Relaxed structures from a DFT study of an O vacancy near the interface of amorphous ZrO2 on amorphous Al2O3

They can include metastable forms and reference structures, such as a clean host or a free molecule. Learned potentials proposed many of the starting structures, and made any amorphous part.

A periodic cell (Al104O315Zr80, charge +2), relaxed in HSE06:
499
Lattice="11 11 0 -11 11 0 0 0 23.5601" pbc="T T T"
O 0.721 4.509 0.123
O 0.725 15.51 0.131
Zr 0.021 6.531 0.199
Zr 0.01 17.53 0.213
Zr 1.117 9.47 0.315
Zr 1.143 20.483 0.298
Zr -6.374 13.229 0.435
Zr 4.635 13.227 0.443
O -1.385 3.061 0.519
O 3.865 5.374 0.512
O -4.014 7.185 0.504
O 6.934 7.183 0.515
O 2.317 11.128 0.53
O -8.675 11.154 0.496
O -1.38 14.056 0.53
O 3.873 16.363 0.507
Zr -2.892 12.788 0.785
Zr 8.106 12.77 0.778
O -1.12 8.147 1.018
Zr -3.06 8.848 1.02
Zr 7.904 8.859 1.046
Zr -6.573 10.001 1.04
Zr 4.404 10.003 1.066
O -1.193 19.075 1.057
O -2.501 10.91 1.37
O 8.492 10.9 1.366
O 1.319 18.667 1.444
O 1.352 7.647 1.451
O -6.683 7.726 1.455
O 4.299 7.74 1.47
O 0.867 1.927 1.635
O -3.561 4.949 1.587
O -3.558 15.955 1.575
O 0.877 12.918 1.653
O -4.769 9.756 1.764
O 6.207 9.78 1.788
Zr -5.599 5.721 1.933
Zr 5.414 5.737 1.917
O -6.675 12.014 1.99
O 4.284 12.024 2.001
O -5.995 14.614 2.041
O 4.999 14.622 2.049
O -0.804 5.722 2.082
O -0.801 16.682 2.087
Zr -0.015 3.772 2.152
O 0.586 9.963 2.246
Zr 0.009 14.765 2.176
O 0.562 20.983 2.221
O 6.911 12.601 2.514
O -7.843 9.802 2.629
O -4.044 12.608 2.577
O 3.19 9.8 2.719
Zr -8.979 11.588 2.746
Zr 2.034 11.581 2.768
Zr -0.339 8.192 2.928
Zr -0.344 19.222 2.926
O 1.641 4.274 3.032
O -2.514 8.963 3.085
O 8.455 8.993 3.102
O 1.642 15.286 3.077
Zr 3 7.854 3.291
Zr -3.565 10.763 3.343
Zr -2.622 16.345 3.348
Zr 3.009 18.865 3.26
Zr -2.647 5.342 3.365
O 3.952 6.073 3.389
O -4.289 6.681 3.369
Zr 7.4 10.8 3.393
O 3.957 17.072 3.393
O -4.287 17.678 3.359
O -1.469 3.58 3.609
Zr -5.806 13.311 3.604
Zr 5.189 13.316 3.612
O -1.462 14.568 3.622
O 1.219 7.092 3.941
O 1.227 18.114 3.93
O -7.706 12.554 4.115
O 3.286 12.569 4.131
O 9.032 11.698 4.222
O -3.978 14.943 4.201
O 7.008 14.941 4.222
O -1.535 6.978 4.318
O -1.997 11.662 4.28
O -1.528 17.99 4.299
O -4.841 9.64 4.497
O 6.092 9.601 4.479
O -10.021 11.728 4.461
O 0.988 11.716 4.499
Zr 2.739 4.805 4.552
Zr 2.758 15.83 4.593
O -6.515 14.834 4.728
O -0.008 9.052 4.818
O 4.488 14.833 4.764
O -0.021 20.06 4.834
Zr -3.472 7.953 4.874
Zr 7.527 7.958 4.854
Zr -2.629 13.497 5.049
Zr 8.363 13.502 5.037
O -7.457 8.395 5.094
O 6.511 12.452 5.09
O 3.491 8.272 5.218
O -4.537 12.552 5.221
Zr 10.386 10.837 5.538
O 1.759 3.341 5.647
Zr -0.603 10.813 5.561
O -3.409 6.018 5.73
O 8.566 9.554 5.727
O 1.796 14.348 5.676
O -3.397 17.022 5.705
Zr 0.145 7.164 5.765
O -2.377 9.488 5.769
Zr 0.194 18.172 5.756
Zr -8.65 12.373 5.97
Zr 2.354 12.376 5.986
Zr -5.025 15.697 5.954
Zr 5.938 15.722 6.016
O 1.735 5.844 6.057
Zr 4.842 9.443 6.146
O 1.776 16.877 6.083
Zr -6.149 9.45 6.167
O -0.951 1.928 6.288
O 4.197 11.402 6.321
O -0.951 12.93 6.288
O -6.813 11.411 6.355
O -0.707 5.416 6.466
O 4.284 5.827 6.466
O -0.689 16.459 6.48
O 4.289 16.884 6.505
O -4.484 8.305 6.635
O 6.494 8.296 6.615
O -3.167 3.541 6.693
O -3.182 14.574 6.689
O 1.357 10.823 6.817
O -9.688 10.857 6.774
Zr 0.764 4.142 7.233
O -6.009 14.25 7.188
O 5.012 14.219 7.223
O 1.069 8.053 7.345
Zr 0.784 15.156 7.251
O 1.114 19.049 7.356
Zr 2.978 6.889 7.457
Zr 5.785 12.341 7.519
Zr -5.17 12.378 7.462
Zr -2.475 5.356 7.584
O -1.005 10.437 7.608
O 9.97 10.441 7.602
O 7.803 11.761 7.633
Zr -2.46 16.386 7.573
Zr -3.075 9.522 7.671
Zr 7.895 9.522 7.651
O -3.155 11.78 7.66
Zr 2.982 17.87 7.652
O 1.667 2.35 7.931
O -1.995 7.521 7.939
O -7.198 8.726 7.948
O 3.732 8.713 7.948
O 1.608 13.323 7.944
O -2.047 18.562 7.925
O -4.505 5.278 8.007
O -5.101 10.319 7.963
O 5.853 10.268 7.983
O -4.526 16.35 7.98
Zr -1.439 1.574 8.25
Zr -1.407 12.601 8.266
O -0.922 3.726 8.424
O -0.93 14.755 8.411
Zr 0.776 20.818 8.421
O 1.602 5.546 8.527
Zr 0.792 9.848 8.455
O 1.659 16.455 8.513
O 4.055 11.958 8.934
O -6.882 12.027 8.998
Zr -5.829 15.246 8.955
Zr 5.177 15.192 9.051
O -4.763 13.488 9.231
O 6.217 13.355 9.286
O 3.97 6.164 9.417
O 0.068 0.744 9.519
Zr -6.612 10.044 9.533
Zr 4.326 9.973 9.524
O 0.022 11.693 9.543
O 4.18 17.053 9.452
O -2.34 5.58 9.617
O -2.349 16.602 9.598
O 3.301 3.616 9.723
O -2.427 9.459 9.658
O 8.46 9.51 9.651
O -8.752 10.442 9.745
O 3.289 14.629 9.724
O 2.224 10.469 9.821
Zr -8.773 12.674 9.787
Zr 2.3 12.755 9.789
Zr -1.504 7.456 9.975
Zr -1.562 18.528 9.98
O 0.116 19.695 10.028
O -2.014 2.152 10.112
O 0.357 8.491 10.101
O -1.972 13.213 10.127
O -5.142 8.538 10.183
O 5.846 8.479 10.188
O 2.35 18.394 10.297
Zr 2.209 5.13 10.382
Zr 2.258 16.326 10.464
O 0.933 3.604 10.622
Zr -1.388 4.034 10.625
Zr -1.329 15.123 10.621
O 0.898 14.783 10.664
O -5.158 10.99 10.771
O 5.671 10.871 10.881
Zr -5.476 12.924 11.042
O -5.427 15.178 11.033
O -0.3 5.986 11.085
Zr 4.721 7.12 11.065
Zr -6.466 7.3 11.091
O 3.454 8.701 11.122
O 5.624 15.024 11.085
O -0.385 17.11 11.132
Zr -3.663 9.68 11.237
Zr 5.62 12.866 11.155
Zr 7.29 9.691 11.265
O -7.302 9.133 11.421
Zr -0.808 0.837 11.464
Zr -0.819 11.946 11.459
O -7.374 12.653 11.467
O 3.696 12.684 11.487
O -2.515 7.862 11.631
O -2.576 18.909 11.644
Zr 1.588 19.924 11.573
Zr 1.474 9.045 11.738
O 1.257 1.382 11.8
O 1.296 12.465 11.765
O 3.11 6.073 12.016
O -2.76 11.41 11.957
O 8.183 11.417 11.953
O -2.742 4.441 12.131
O -0.799 2.743 12.244
O -4.796 6.566 12.204
O -2.699 15.463 12.153
O 3.304 16.924 12.197
Al -4.455 4.827 12.289
O 6.264 6.521 12.252
O -0.084 10.155 12.324
O -0.781 13.797 12.266
Al -4.409 15.76 12.296
O -0.054 21.082 12.283
Al 0.906 3.14 12.384
Al 0.921 14.226 12.38
Al -0.215 6.229 12.851
Al -8.286 12.197 12.941
Al 2.736 12.277 12.936
O -4.584 13.178 12.869
Al -0.194 17.302 12.887
O 1.09 7.483 13.01
O 6.451 13.128 12.973
O 1.178 18.471 13.014
Al -3.428 7.353 13.136
O 0.741 4.773 13.205
O -3.989 9.116 13.186
O 6.961 9.111 13.216
O 0.712 15.817 13.248
Al -3.407 18.37 13.171
O -8.887 10.438 13.409
O 2.118 10.477 13.386
Al -2.904 12.403 13.504
Al 8.105 12.366 13.54
O 2.233 2.885 13.555
O 2.225 13.926 13.574
O -1.864 6.286 13.677
O -1.866 17.347 13.714
Al 2.743 6.607 13.754
O -6.766 11.641 13.813
O 4.227 11.663 13.845
O 9.824 11.753 13.831
Al 2.795 17.581 13.812
O -1.182 11.81 13.853
Al 0.314 21.662 14.049
O -4.361 4.632 14.05
O -7.407 8.188 14.121
O 3.557 8.217 14.07
Al 0.284 10.741 14.097
O -4.348 15.636 14.059
Al -2.579 4.564 14.152
Al -2.561 15.596 14.165
Al -7.408 10.009 14.436
Al 5.612 12.544 14.433
Al -5.406 12.576 14.353
O -2.336 2.834 14.454
O 4.384 5.881 14.534
Al 3.584 10.038 14.459
O -2.36 13.86 14.454
O -3.998 11.519 14.671
O 7.021 11.483 14.741
O 4.406 16.874 14.662
Al 1.531 4.082 14.843
Al -4.142 9.748 14.834
O -4.199 7.313 14.902
O 6.775 7.312 14.922
Al 6.846 9.717 14.873
Al 1.518 15.105 14.868
O 0.855 1.187 15.065
Al -0.769 2.12 15.085
Al 4.908 7.547 15.137
O 0.851 12.218 15.086
Al -0.793 13.159 15.097
O 1.968 5.842 15.228
Al -6.064 7.546 15.182
Al -5.604 15.647 15.276
Al 5.421 15.628 15.312
O 1.971 16.841 15.267
O -5.804 9.506 15.427
O 5.162 9.501 15.425
O -0.197 9.666 15.401
O -0.201 20.643 15.4
O -0.168 3.841 15.482
O -5.799 13.848 15.528
O -0.184 14.86 15.506
O 5.215 13.834 15.577
O -2.788 9.211 15.834
O 8.216 9.177 15.845
O -2.569 5.209 15.974
O -7.944 10.785 15.955
O 3.033 10.794 15.97
O -2.57 16.232 15.984
Al -2.801 7.336 16.09
Al -2.794 18.309 16.094
O 2.375 3.181 16.168
Al -8.825 12.325 16.223
Al 2.169 12.346 16.245
O 2.364 14.192 16.191
O -1.033 7.103 16.377
O -1.022 18.095 16.404
Al 9.32 10.419 16.544
O -1.385 12.241 16.492
O 9.625 12.218 16.485
Al -0.776 5.189 16.611
Al -1.694 10.442 16.556
Al -0.768 16.206 16.643
Al 0.04 8.475 16.69
Al 0.054 19.468 16.697
O 4.321 7.334 16.793
O -6.664 7.371 16.84
Al 2.229 6.256 16.978
O -5.179 15.906 17.034
Al 2.244 17.257 17.006
O 5.849 15.891 17.065
Al -6.666 10.317 17.182
Al 4.315 10.317 17.197
O 1.614 7.933 17.341
Al -5.523 13.43 17.299
Al 5.489 13.419 17.343
O 5.274 11.742 17.446
O -5.727 11.756 17.429
O 1.622 18.929 17.354
Al -3.367 4.664 17.512
O 0.683 5.531 17.547
O -3.779 13.877 17.525
O 7.235 13.852 17.549
Al -3.393 15.69 17.51
O 0.699 16.528 17.577
O -3.642 7.157 17.669
Al -2.518 12.683 17.737
Al 8.502 12.658 17.738
O -3.649 18.134 17.669
O -0.66 9.718 17.819
O -2.998 11.003 17.797
O 8.006 10.982 17.794
O -0.65 20.71 17.822
O -8.575 12.535 17.932
Al 2.5 3.378 17.96
Al -5.382 7.631 17.991
Al 5.603 7.606 17.957
O 2.441 12.54 17.95
Al 2.508 14.387 17.981
O -1.443 4.366 18.108
O 3.147 5.181 18.053
O -1.441 15.387 18.128
O 3.167 16.184 18.082
O 5.521 9.333 18.165
O -5.47 9.357 18.192
O -8.034 10.073 18.41
O 2.956 10.071 18.418
O -6.641 14.167 18.546
Al 4.847 4.975 18.602
O 4.367 14.163 18.574
Al 4.872 15.98 18.62
Al 2.102 8.659 18.891
Al -4.12 10.247 18.879
Al 6.865 10.235 18.865
Al 2.113 19.664 18.894
O 1.129 3.561 19.131
Al 0.108 5.066 19.232
O 1.137 14.559 19.151
O -1.869 2.028 19.312
O -3.4 5.116 19.259
O -5.696 6.581 19.34
O 5.275 6.576 19.321
O -1.89 13.051 19.309
O -3.415 16.121 19.261
Al 0.115 16.06 19.254
Al -2.979 6.953 19.436
Al -0.34 10.382 19.433
Al -8.364 11.515 19.445
Al -2.99 17.96 19.444
Al -0.337 21.374 19.436
Al 2.636 11.515 19.461
O -1.25 6.822 19.659
O 7.649 8.845 19.656
O -3.327 8.853 19.655
O -1.264 17.841 19.688
Al -2.214 3.809 19.763
O 0.642 8.979 19.849
O -10.183 11.633 19.757
O 0.817 11.637 19.761
Al -2.22 14.828 19.77
O 0.655 19.978 19.861
O 1.094 6.216 20.247
O 3.001 7.921 20.195
O 3.011 18.914 20.192
O -4.335 11.42 20.263
O 6.659 11.408 20.257
O 1.086 17.217 20.271
Al 0.94 2.321 20.378
Al 0.946 13.319 20.397
O -5.715 15.42 20.412
O 5.296 15.421 20.426
O -8.3 13.016 20.457
O 2.703 13.012 20.477
Al -0.01 7.546 20.632
O -1.591 10.776 20.581
O 9.407 10.75 20.585
Al -7.08 14.226 20.592
Al 3.928 14.223 20.597
Al -0.013 18.555 20.65
O -0.779 4.199 20.74
Al 8.232 12.247 20.688
Al -2.769 12.268 20.694
O 3.697 10.649 20.776
O -7.3 10.65 20.77
O -0.779 15.197 20.752
Al 2.667 6.315 21.047
O -3.222 14.011 21.014
O 7.778 13.994 21.001
Al 2.669 17.311 21.05
Al -5.242 6.055 21.112
Al 5.737 6.054 21.104
O -3.729 6.98 21.14
O -3.75 17.977 21.145
Al -3.777 8.712 21.348
O 2.948 4.543 21.38
Al 7.21 8.711 21.355
Al -7.052 8.908 21.35
Al 3.937 8.908 21.361
Al -5.759 11.292 21.436
Al 5.24 11.288 21.446
O 2.952 15.54 21.383
O -5.361 9.375 21.645
O -5.99 13.225 21.605
O 5.017 13.217 21.604
O 5.629 9.377 21.654
Al -4.66 14.44 21.821
Al 6.348 14.436 21.817
O -6.624 6.939 21.89
O 4.361 6.943 21.891
O 0.43 2.403 22.099
O 0.433 13.401 22.115
O 0.082 8.054 22.34
Al -1.534 10.621 22.335
Al 9.459 10.599 22.341
O 0.076 19.068 22.363
O -4.574 5.048 22.514
O -2.574 12.021 22.477
O 8.419 12.003 22.47
O -4.596 16.051 22.514
Al -0.671 3.844 22.554
O -2.671 9.29 22.589
O 8.315 9.274 22.604
Al -0.671 14.844 22.567
O 2.019 6.398 22.777
O 2.027 17.402 22.783
O -1.601 5.486 22.947
O -1.611 16.487 22.95
O 0.018 21.919 23.047
O -7.838 8.89 23.054
O 3.145 8.89 23.062
O 0.022 10.925 23.052
Al 2.504 4.556 23.151
O -5.911 11.339 23.224
O 5.073 11.335 23.237
Al 2.504 15.55 23.153
Al 1.274 1.548 23.467
O 2.766 2.786 23.456
Al -3.273 5.675 23.511
Al 3.529 7.09 23.531
Al 1.278 12.537 23.483
O -4.451 13.699 23.497
O 6.552 13.7 23.49
O 2.77 13.776 23.463
Al -3.288 16.695 23.499
Al 3.548 18.081 23.518

A periodic cell (Al104O315Zr80, charge +1, net moment 1 μB), relaxed in HSE06:
499
Lattice="11 11 0 -11 11 0 0 0 23.5601" pbc="T T T"
Al 3.27 7.132 0.091
Al 3.285 18.126 0.09
O 0.696 4.503 0.151
Zr 0.013 6.549 0.166
O 0.7 15.504 0.164
Zr 0.014 17.549 0.177
Zr 1.096 9.46 0.395
Zr -6.39 13.227 0.423
Zr 4.618 13.229 0.429
Zr 1.095 20.46 0.391
O -1.401 3.072 0.523
O -3.88 7.257 0.485
O 7.096 7.252 0.498
O -1.398 14.076 0.531
O 3.725 5.408 0.555
O -8.716 11.144 0.582
O 2.286 11.141 0.596
O 3.73 16.402 0.563
Zr -2.888 12.792 0.81
Zr 8.113 12.775 0.81
O -0.907 8.275 1.06
Zr -2.954 8.896 1.051
Zr 8.026 8.906 1.059
Zr -6.532 9.971 1.051
Zr 4.466 9.975 1.059
O -0.927 19.265 1.062
O 1.648 7.556 1.263
O 1.636 18.555 1.286
O -6.637 7.746 1.443
O 4.361 7.755 1.438
O -2.441 10.94 1.422
O 8.563 10.928 1.412
O -3.594 4.99 1.602
O -3.588 15.982 1.59
O 0.848 1.942 1.675
O -4.698 9.785 1.738
O 0.856 12.942 1.691
O 6.294 9.8 1.756
Zr -5.677 5.753 1.913
Zr 5.33 5.759 1.891
O -6.655 12.044 1.991
O 4.327 12.052 1.998
O -6.016 14.643 2.005
O 4.982 14.644 2.016
O -0.789 5.846 2.111
O -0.787 16.836 2.117
Zr -0.012 3.803 2.159
Zr 0.004 14.806 2.18
O 0.741 9.813 2.386
O 0.729 20.817 2.381
O -4.038 12.616 2.602
O 6.943 12.602 2.573
O -7.703 9.842 2.693
O 3.31 9.845 2.718
Zr -8.936 11.578 2.76
Zr 2.071 11.573 2.773
O 1.587 4.299 3.103
Zr -0.346 8.047 3.065
O -2.507 8.937 3.113
O 8.481 8.936 3.113
O 1.585 15.311 3.142
Zr -0.368 19.061 3.063
Zr 2.989 7.903 3.26
Zr 2.97 18.905 3.255
Zr -2.721 5.341 3.395
O 3.932 6.108 3.377
O -4.35 6.691 3.387
O 6.654 6.684 3.379
Zr -3.577 10.768 3.384
Zr 7.411 10.775 3.434
Zr -2.713 16.335 3.381
O 3.918 17.109 3.389
O -1.525 3.595 3.56
Zr -5.825 13.364 3.593
Zr 5.181 13.357 3.595
O -1.52 14.584 3.571
O 1.265 7.074 3.882
O 1.237 18.098 3.933
O -7.703 12.561 4.115
O 3.298 12.559 4.131
O 9.056 11.715 4.185
O -4.04 14.928 4.214
O 6.949 14.923 4.215
O -1.976 11.683 4.253
O -1.602 6.953 4.391
O -1.611 17.947 4.384
O -4.89 9.609 4.483
O 6.06 9.567 4.467
O -10.024 11.73 4.462
O 0.984 11.714 4.488
Zr 2.671 4.951 4.603
Zr 2.693 15.95 4.641
O -6.577 14.892 4.693
O 4.429 14.879 4.72
Zr -3.526 7.949 4.88
Zr 7.468 7.943 4.864
O -0.071 8.951 4.962
Zr -2.653 13.491 5.024
Zr 8.347 13.488 5.001
O -0.114 19.96 4.963
O -7.501 8.39 5.13
O 6.491 12.432 5.12
O 3.476 8.343 5.175
O -4.547 12.507 5.196
Zr -0.595 10.808 5.541
Zr 10.394 10.829 5.514
O 1.837 3.386 5.679
O -3.464 5.984 5.716
O -2.456 9.573 5.716
O 8.474 9.657 5.652
O 1.845 14.377 5.702
O -3.475 16.991 5.716
Zr -8.667 12.387 5.96
Zr 2.341 12.386 5.972
Zr -5.134 15.721 5.972
Zr 5.864 15.73 5.994
O 1.6 5.924 6.125
Zr -0.105 7.153 6.082
Zr -0.058 18.151 6.052
Zr 4.796 9.44 6.151
Zr -6.2 9.456 6.155
O 1.635 16.915 6.162
O -0.996 1.914 6.267
O -0.775 5.174 6.307
O -6.856 11.416 6.332
O 4.154 11.405 6.334
O -0.978 12.929 6.283
O -0.763 16.194 6.327
O 4.171 5.853 6.451
O 4.186 16.881 6.47
O -3.256 3.475 6.678
O -4.483 8.33 6.661
O 6.513 8.321 6.651
O -3.252 14.502 6.691
O 1.315 10.842 6.798
O -9.712 10.851 6.759
Zr 0.76 4.123 7.233
O 4.929 14.245 7.21
O -6.099 14.26 7.183
Zr 0.768 15.134 7.247
Zr -5.23 12.427 7.442
O 1.139 19.087 7.434
Zr -2.474 5.235 7.529
O 1.106 8.092 7.457
Zr 5.756 12.397 7.482
Zr -2.486 16.28 7.524
Zr 2.88 6.878 7.578
Zr -3.162 9.701 7.596
Zr 7.834 9.69 7.573
O -1.047 10.463 7.595
O 9.934 10.453 7.575
O -1.597 18.336 7.647
O -1.569 7.29 7.679
O -3.195 11.815 7.676
O 7.784 11.794 7.666
Zr 2.916 17.9 7.669
O 1.569 2.291 7.912
O -5.151 10.369 7.928
O -4.529 5.283 7.977
O -7.194 8.734 7.964
O 3.759 8.713 7.968
O 5.833 10.33 7.953
O 1.569 13.3 7.95
O -4.571 16.314 7.974
Zr -1.425 1.589 8.246
Zr -1.413 12.613 8.262
O -0.984 3.713 8.409
O -0.959 14.738 8.431
Zr 0.765 20.872 8.438
O 1.58 5.457 8.521
Zr 0.776 9.891 8.465
O 1.594 16.462 8.546
O -6.928 12.037 8.948
O 4.065 12 8.953
Zr -5.913 15.248 8.994
Zr 5.155 15.223 9.039
O 6.214 13.406 9.244
O -4.805 13.495 9.216
O 4.146 17.063 9.446
O 0.012 0.708 9.522
O 3.993 6.155 9.457
O -2.537 9.256 9.495
O 8.401 9.281 9.492
Zr 4.331 9.997 9.524
Zr -6.643 10.062 9.533
O -2.368 16.609 9.55
O -2.351 5.587 9.566
O -0.015 11.691 9.551
O 3.233 3.635 9.703
O 3.27 14.641 9.736
O -8.766 10.446 9.763
O 2.224 10.486 9.799
Zr -8.74 12.773 9.774
Zr 2.295 12.779 9.797
Zr -1.474 7.414 9.91
Zr -1.504 18.466 9.907
O 0.103 19.705 10.033
O -2.022 2.155 10.119
O 0.257 8.587 10.094
O -2.006 13.199 10.133
O -5.178 8.534 10.18
O 5.833 8.502 10.186
O 2.339 18.402 10.305
Zr 2.107 5.268 10.514
Zr 2.219 16.329 10.475
O 0.813 3.644 10.593
Zr -1.385 4.024 10.608
Zr -1.35 15.1 10.609
O -5.121 10.983 10.703
O 0.888 14.751 10.652
O 5.757 10.896 10.816
O -0.292 6.03 11.073
Zr 4.688 7.158 11.079
Zr -6.491 7.302 11.088
Zr -5.418 12.916 11.057
Zr 5.612 12.874 11.104
O 5.62 15.038 11.069
O -5.436 15.137 11.055
O -0.357 17.08 11.099
O 3.499 8.805 11.182
Zr -3.665 9.625 11.184
Zr 7.327 9.639 11.203
O -7.307 9.145 11.428
Zr -0.784 0.851 11.464
Zr -0.811 11.931 11.471
O -7.31 12.636 11.461
O 3.7 12.667 11.488
O -2.479 7.848 11.591
O -2.503 18.882 11.602
Zr 1.589 19.948 11.565
O 1.299 1.42 11.749
Zr 1.478 9.01 11.7
O 1.298 12.459 11.763
O -2.745 11.35 11.93
O 8.235 11.352 11.915
O -2.733 4.452 12.124
O 3.177 6.097 12.108
O -2.711 15.46 12.127
O 6.278 6.537 12.218
O -4.787 6.572 12.182
O 3.299 16.925 12.199
O -0.802 2.734 12.268
Al 0.906 3.156 12.348
Al -4.45 4.834 12.268
O -0.062 10.149 12.327
O -0.789 13.792 12.26
Al -4.417 15.782 12.281
O -0.031 21.105 12.286
Al 0.917 14.212 12.375
Al -0.215 6.252 12.848
Al -8.261 12.211 12.919
Al 2.74 12.258 12.935
O -4.544 13.142 12.885
O 6.469 13.1 12.922
Al -0.186 17.294 12.864
O 1.093 7.489 13.023
O 1.171 18.472 13.003
Al -3.407 7.346 13.106
O -3.979 9.103 13.143
Al -3.37 18.36 13.132
O 0.766 4.795 13.157
O 6.997 9.098 13.162
O 0.727 15.813 13.226
O -8.878 10.464 13.4
O 2.123 10.475 13.392
O 2.22 2.881 13.545
Al 8.115 12.343 13.503
Al -2.895 12.368 13.496
O 2.217 13.908 13.575
O -1.86 6.289 13.668
O -1.851 17.322 13.688
Al 2.764 6.624 13.797
O -6.755 11.65 13.823
O 4.236 11.661 13.843
O 9.826 11.744 13.837
O -1.171 11.799 13.842
Al 2.788 17.586 13.809
O -4.361 4.637 14.029
O -4.345 15.645 14.043
Al -2.579 4.553 14.132
O -7.419 8.192 14.122
O 3.559 8.225 14.111
Al 0.303 10.724 14.093
Al 0.325 21.669 14.057
Al -2.559 15.58 14.152
O -2.353 2.82 14.442
Al -7.407 10.016 14.429
Al 5.63 12.542 14.404
Al -5.383 12.559 14.374
O -2.359 13.844 14.444
Al 3.591 10.04 14.459
O 4.405 5.901 14.583
O -3.979 11.485 14.669
O 7.032 11.466 14.7
O 4.411 16.885 14.662
Al 1.535 4.074 14.829
Al -4.133 9.71 14.81
Al 6.867 9.698 14.832
O -4.193 7.333 14.888
O 6.801 7.334 14.903
Al 1.524 15.094 14.863
O 0.848 1.188 15.079
Al -0.78 2.118 15.075
O 0.847 12.205 15.103
Al -0.793 13.146 15.097
O 1.971 5.828 15.23
Al -6.066 7.555 15.182
Al 4.928 7.567 15.162
Al 5.427 15.635 15.298
Al -5.584 15.655 15.28
O 1.974 16.832 15.259
O -0.177 3.849 15.441
O -5.799 9.502 15.409
O 5.19 9.504 15.412
O -0.195 9.656 15.399
O -0.188 20.639 15.396
O 5.227 13.842 15.543
O -5.783 13.861 15.516
O -0.184 14.852 15.486
O -2.781 9.202 15.829
O 8.229 9.187 15.834
O -2.575 5.207 15.962
O -7.951 10.771 15.951
O 3.042 10.787 15.969
O -2.57 16.224 15.975
Al -2.805 7.333 16.095
Al -2.796 18.325 16.104
O 2.372 3.177 16.167
Al -8.82 12.318 16.225
Al 2.178 12.337 16.249
O 2.37 14.186 16.192
O -1.033 7.094 16.378
O -1.024 18.092 16.4
Al 9.323 10.425 16.543
O -1.401 12.232 16.492
O 9.615 12.225 16.487
Al -0.781 5.184 16.596
Al -1.696 10.433 16.557
Al -0.771 16.198 16.627
Al 0.042 8.468 16.688
Al 0.057 19.465 16.694
O -6.654 7.387 16.845
O 4.346 7.368 16.819
Al 2.221 6.238 16.983
O -5.165 15.9 17.042
Al 2.241 17.244 17.002
O 5.849 15.885 17.059
Al -6.658 10.319 17.173
Al 4.331 10.323 17.197
O 1.613 7.916 17.337
Al -5.522 13.445 17.289
Al 5.487 13.437 17.317
O 1.623 18.916 17.349
O -5.741 11.775 17.365
O 5.265 11.765 17.402
Al -3.363 4.65 17.5
O 0.686 5.496 17.526
O 7.234 13.848 17.524
O -3.776 13.864 17.513
Al -3.376 15.668 17.503
O 0.702 16.499 17.551
O -3.648 7.168 17.676
Al -2.527 12.665 17.747
Al 8.49 12.654 17.744
O -3.649 18.158 17.68
O -0.657 9.714 17.817
O -2.993 10.982 17.821
O 8.015 10.973 17.812
O -0.646 20.713 17.816
O -8.553 12.532 17.933
Al 2.51 3.373 17.961
O 3.164 5.177 18.049
Al -5.384 7.647 18.007
Al 5.61 7.633 17.991
O 2.456 12.538 17.954
Al 2.518 14.383 17.983
O -1.442 4.359 18.096
O -1.438 15.374 18.116
O 3.179 16.182 18.076
O -5.451 9.377 18.195
O 5.542 9.362 18.187
O -8.025 10.067 18.4
O 2.963 10.065 18.407
Al 4.87 4.987 18.617
O -6.621 14.172 18.565
O 4.385 14.171 18.584
Al 4.889 15.989 18.631
Al 2.114 8.649 18.884
Al -4.092 10.219 18.922
Al 6.901 10.22 18.908
Al 2.126 19.656 18.888
O 1.138 3.544 19.133
Al 0.115 5.045 19.215
O -3.408 5.104 19.241
O 1.144 14.544 19.152
Al 0.122 16.044 19.234
O -3.415 16.11 19.246
O -1.905 2.049 19.32
O 5.282 6.587 19.346
O -1.918 13.061 19.319
O -5.697 6.592 19.358
Al -0.327 10.379 19.431
Al -8.347 11.501 19.448
Al -0.325 21.376 19.43
Al -3.006 6.934 19.457
Al 2.654 11.5 19.464
Al -3.006 17.942 19.462
O -1.272 6.813 19.656
O -3.335 8.825 19.71
O 7.654 8.826 19.706
O -1.276 17.827 19.679
Al -2.216 3.824 19.772
O 0.648 8.973 19.835
O -10.168 11.631 19.756
O 0.832 11.632 19.765
Al -2.219 14.835 19.779
O 0.659 19.975 19.842
O 1.112 6.226 20.164
O 3.017 7.919 20.181
O 1.108 17.225 20.188
O 3.023 18.914 20.183
O -4.331 11.415 20.281
O 6.669 11.41 20.276
Al 0.968 2.312 20.393
Al 0.973 13.31 20.409
O -5.696 15.434 20.442
O -8.277 13.002 20.459
O 2.725 12.999 20.478
O 5.311 15.436 20.451
Al -0.01 7.531 20.601
O -1.579 10.794 20.572
O 9.423 10.782 20.575
Al -7.056 14.217 20.583
Al 3.949 14.216 20.59
Al -0.005 18.54 20.614
O -0.772 4.213 20.738
Al -2.775 12.281 20.717
Al 8.228 12.27 20.713
O -7.288 10.626 20.769
O 3.716 10.627 20.769
O -0.774 15.213 20.75
Al 2.67 6.306 21.018
O 7.798 14.031 21.05
Al 2.673 17.304 21.026
O -3.206 14.038 21.055
Al -5.307 6.076 21.18
Al 5.683 6.075 21.171
O -3.753 6.941 21.174
O -3.765 17.944 21.173
O 2.953 4.522 21.356
Al -3.775 8.676 21.415
Al 7.219 8.68 21.411
Al -7.064 8.873 21.397
Al 3.934 8.873 21.397
Al -5.761 11.272 21.446
Al 5.243 11.272 21.45
O 2.957 15.521 21.365
O -5.973 13.223 21.605
O 5.034 13.221 21.608
O -5.361 9.354 21.688
O 5.635 9.357 21.694
Al -4.659 14.457 21.85
O -6.701 6.946 21.947
O 4.293 6.948 21.94
Al 6.349 14.454 21.852
O 0.424 2.403 22.106
O 0.428 13.405 22.119
O 0.028 8.034 22.305
Al -1.504 10.633 22.321
Al 9.49 10.622 22.325
O 0.046 19.046 22.32
O -2.564 12.018 22.493
O 8.427 12.006 22.488
Al -0.686 3.841 22.558
O -4.644 5.062 22.596
O -2.627 9.3 22.598
O 8.368 9.287 22.6
Al -0.683 14.844 22.569
O -4.652 16.064 22.592
O 1.925 6.342 22.671
O 1.931 17.343 22.684
O -1.611 5.481 22.956
O -1.61 16.489 22.96
Al 2.465 4.542 23.124
O -7.9 8.92 23.067
O 3.095 8.925 23.062
O 0.028 10.938 23.085
Al 2.468 15.54 23.132
O 0.024 21.936 23.083
O -5.944 11.335 23.224
O 5.056 11.338 23.231
O 2.741 2.771 23.45
Al 1.239 1.532 23.503
Al -3.281 5.693 23.524
Al 1.246 12.535 23.516
O -4.452 13.686 23.51
O 6.553 13.689 23.512
O 2.746 13.77 23.458
Al -3.285 16.702 23.515
